Crystal record: KBaV2O6 (Fm-3m)

This crystal was built from KBaTa2O6 (Fm-3m; itself a constructed crystal) by replacing Ta by V.

The geometry is from r2SCAN (our DFT code, 500 eV cutoff) under symmetry constraints. Values from the hybrid HSE06 (our DFT code), PBEsol (our DFT code) and the machine-learned potential PET-OMat-S follow a separate relaxation.

Computing times, on virtual CPUs of a shared AMD EPYC server
Method | k-points | One run
r2SCAN (our DFT code) | 7×7×7 | 24 s on 1 CPU
r2SCAN (VASP) | 7×7×7 | not given
PBEsol (our DFT code) | 7×7×7 | 18 s on 1 CPU
r2SCAN (our DFT code, second run) | 7×7×7 | 16 s on 1 CPU
HSE06 (our DFT code) | 7×7×7 | 50 s on 4 CPUs
PET-OMat-S | n/a | under 1 s on 1 CPU
PBEsol+DMFT (w2dynamics) | 12×12×12 | not given
One run is the wall time to compute the 10-atom cell from scratch, at fixed geometry with those k-points, plus any analysis of its bands, orbitals and charges, which differs between methods. DMFT's k-points and times are for primitive cells, which can have fewer atoms, and one run covers its bands and all the iterations of its loop.

A machine-learned potential finds that this structure, once disturbed, distorts and gains at least 118 meV per atom. HSE06 tends to make a metal's bands too wide and its moments too large, so a GGA is often nearer to measurement. The density of states is a broadened average over interpolated bands, and can be 20% or more from the value at the Fermi level itself.

The crystal is cubic (Fm-3m). Its primitive cell in POSCAR format:
KBaV2O6
1.0
0 3.8569 3.8569
3.8569 0 3.8569
3.8569 3.8569 0
O K Ba V
6 1 1 2
Direct
0.5 0 0
0.5 0 0.5
0 0.5 0.5
0 0.5 0
0.5 0.5 0
0 0 0.5
0 0 0
0.5 0.5 0.5
0.25 0.25 0.25
0.75 0.75 0.75

Property | Method and value
Formation energy (eV/atom) | r2SCAN gives −2.661, HSE06 gives −2.415, PBEsol gives −2.534
Volume per atom (Å³) | r2SCAN gives 11.48, HSE06 gives 11.28, PBEsol gives 11.30, PET-OMat-S gives 12.10
Bulk modulus (GPa) | HSE06 gives 204, PBEsol gives 193, PET-OMat-S gives 159
Density of states at E_F (states/eV per atom) | r2SCAN gives 0.23, HSE06 gives 0.18, PBEsol gives 0.22
Shear modulus (GPa) | HSE06 gives 133, PBEsol gives 126, PET-OMat-S gives 107
Debye temperature from elasticity (K) | HSE06 gives 722, PBEsol gives 704, PET-OMat-S gives 655
Highest phonon at Γ (cm⁻¹) | HSE06 gives 730, PBEsol gives 724, PET-OMat-S gives 480

It has no band gap in r2SCAN, and the states at the Fermi level are mainly V d. It has none in HSE06 either. Dynamical mean-field theory (PBEsol+DMFT in w2dynamics; U = 5.8 eV and J = 0.64 eV on V d; a static U of 8 eV on O p) describes the paramagnet at 600 K. Such results depend on U and J, and some true Mott insulators stay metals. The paramagnet is a Fermi liquid. It has a mass enhancement of 1.3 and no large unscreened d moment.

At 0 K, PBEsol finds it unstable, with imaginary vibration at the zone centre (down to 147i cm⁻¹).